Relaxed structures from a DFT study of the gas-phase ligand exchange RhCl(PF3)2 + BH3 → RhH(PF3)2 + BH2Cl

They can include metastable forms and fragments. Learned potentials proposed many of the starting structures.

An intermediate (1 B, 1 Cl, 6 F, 3 H, 2 P and 1 Rh atoms, singlet), relaxed in ωB97X-D3(BJ):
14
pbc="F F F"
Rh 0.192 0.164 0.199
Cl 1.592 1.266 1.714
F 0.322 3.152 -0.917
P -0.306 1.754 -1.173
F -1.794 2.18 -1.33
F 0.05 1.595 -2.679
F -2.1 -2 -0.073
P -0.984 -1.253 -0.857
F -0.264 -2.488 -1.469
F -1.819 -0.828 -2.104
B 1.378 -0.574 2.184
H 0.561 -1.136 1.259
H 0.761 -0.671 3.204
H 2.411 -1.161 2.041

The reactants' complex (1 B, 1 Cl, 6 F, 3 H, 2 P and 1 Rh atoms, singlet), relaxed in ωB97X-D3(BJ):
14
pbc="F F F"
Rh 0.44 0.017 0.688
Cl 1.402 1.424 2.255
F -0.428 3.013 0.135
P -0.992 1.656 0.6
F -1.762 2.075 1.87
F -2.19 1.538 -0.39
F -0.403 -2.843 -0.426
P -0.784 -1.341 -0.415
F -1.066 -1.135 -1.928
F -2.257 -1.467 0.075
B 1.868 -0.645 -0.682
H 1.838 -1.041 0.601
H 1.802 -1.566 -1.444
H 2.532 0.316 -0.94
